Relaxed structures from a DFT study of a 5-layer stack of WS2 in AbA BaB AcA CaC AcA stacking; sites lettered from the bottom, anions in capitals

They can include metastable forms, forms that only their symmetry keeps from distorting, and reference structures, such as a clean host or a free molecule. Many lattices were held, and may come from another functional.

A free-standing sheet (10 S and 5 W atoms), relaxed in r2SCAN+rVV10:
15
Lattice="2.7482 -1.5867 0 2.7482 1.5867 0 0 0 43" pbc="T T F"
S 0 0 7.423
W 1.832 0 8.987
S 0 0 10.553
S 1.832 0 13.686
W 0 0 15.251
S 1.832 0 16.816
S 0 0 19.932
W 3.664 0 21.496
S 0 0 23.062
S 3.664 0 26.185
W 0 0 27.751
S 3.664 0 29.316
S 0 0 32.449
W 3.664 0 34.014
S 0 0 35.579

A free-standing sheet (10 S and 5 W atoms), relaxed in rev-vdW-DF2:
15
Lattice="2.7455 -1.5851 0 2.7455 1.5851 0 0 0 43" pbc="T T F"
S 0 0 7.494
W 1.83 0 9.073
S 0 0 10.653
S 1.83 0 13.709
W 0 0 15.289
S 1.83 0 16.869
S 0 0 19.918
W 3.661 0 21.497
S 0 0 23.078
S 3.661 0 26.132
W 0 0 27.712
S 3.661 0 29.292
S 0 0 32.348
W 3.661 0 33.928
S 0 0 35.507

A free-standing sheet (10 S and 5 W atoms), relaxed in optB86b-vdW:
15
Lattice="2.7439 -1.5842 0 2.7439 1.5842 0 0 0 43" pbc="T T F"
S 0 0 7.451
W 1.829 0 9.03
S 0 0 10.611
S 1.829 0 13.688
W 0 0 15.269
S 1.829 0 16.849
S 0 0 19.916
W 3.659 0 21.496
S 0 0 23.077
S 3.659 0 26.153
W 0 0 27.733
S 3.659 0 29.314
S 0 0 32.391
W 3.659 0 33.972
S 0 0 35.551

A free-standing sheet (10 S and 5 W atoms), relaxed in LDA:
15
Lattice="2.7114 -1.5654 0 2.7114 1.5654 0 0 0 43" pbc="T T F"
S 0 0 7.776
W 1.808 0 9.34
S 0 0 10.907
S 1.808 0 13.856
W 0 0 15.422
S 1.808 0 16.988
S 0 0 19.93
W 3.615 0 21.495
S 0 0 23.062
S 3.615 0 26.013
W 0 0 27.58
S 3.615 0 29.147
S 0 0 32.095
W 3.615 0 33.662
S 0 0 35.227
